Relaxed crystal structures

MgIn2 (I4/mmm), relaxed in PBEsol:
{"group": "I4/mmm", "cell": {"a": 3.292, "c": 13.047}, "sites": [["In", "4e", 0, 0, 0.338], ["Mg", "2a", 0, 0, 0]]}

GaAl2 (I4/mmm), relaxed in r2SCAN:
{"group": "I4/mmm", "cell": {"a": 2.888, "c": 11.688}, "sites": [["Al", "4e", 0, 0, 0.332], ["Ga", "2a", 0, 0, 0]]}

CdIn2 (I4/mmm), relaxed in r2SCAN:
{"group": "I4/mmm", "cell": {"a": 3.267, "c": 13.938}, "sites": [["In", "4e", 0, 0, 0.338], ["Cd", "2a", 0, 0, 0]]}

Mg2Cd (I4/mmm), relaxed in PBEsol:
{"group": "I4/mmm", "cell": {"a": 3.223, "c": 12.335}, "sites": [["Mg", "4e", 0, 0, 0.3399], ["Cd", "2a", 0, 0, 0]]}

Mg2In (I4/mmm), relaxed in PBEsol:
{"group": "I4/mmm", "cell": {"a": 3.191, "c": 13.314}, "sites": [["Mg", "4e", 0, 0, 0.3348], ["In", "2a", 0, 0, 0]]}

Mg2Cd (I4/mmm), relaxed in r2SCAN:
{"group": "I4/mmm", "cell": {"a": 3.24, "c": 12.346}, "sites": [["Mg", "4e", 0, 0, 0.3396], ["Cd", "2a", 0, 0, 0]]}

AgAl2 (I4/mmm), relaxed in PBEsol:
{"group": "I4/mmm", "cell": {"a": 2.85, "c": 12.057}, "sites": [["Al", "4e", 0, 0, 0.3351], ["Ag", "2a", 0, 0, 0]]}

LiAl2 (I4/mmm), relaxed in PBEsol:
{"group": "I4/mmm", "cell": {"a": 2.793, "c": 12.622}, "sites": [["Al", "4e", 0, 0, 0.3312], ["Li", "2a", 0, 0, 0]]}

Mg2Zn (I4/mmm), relaxed in r2SCAN:
{"group": "I4/mmm", "cell": {"a": 3.181, "c": 11.359}, "sites": [["Mg", "4e", 0, 0, 0.3496], ["Zn", "2a", 0, 0, 0]]}
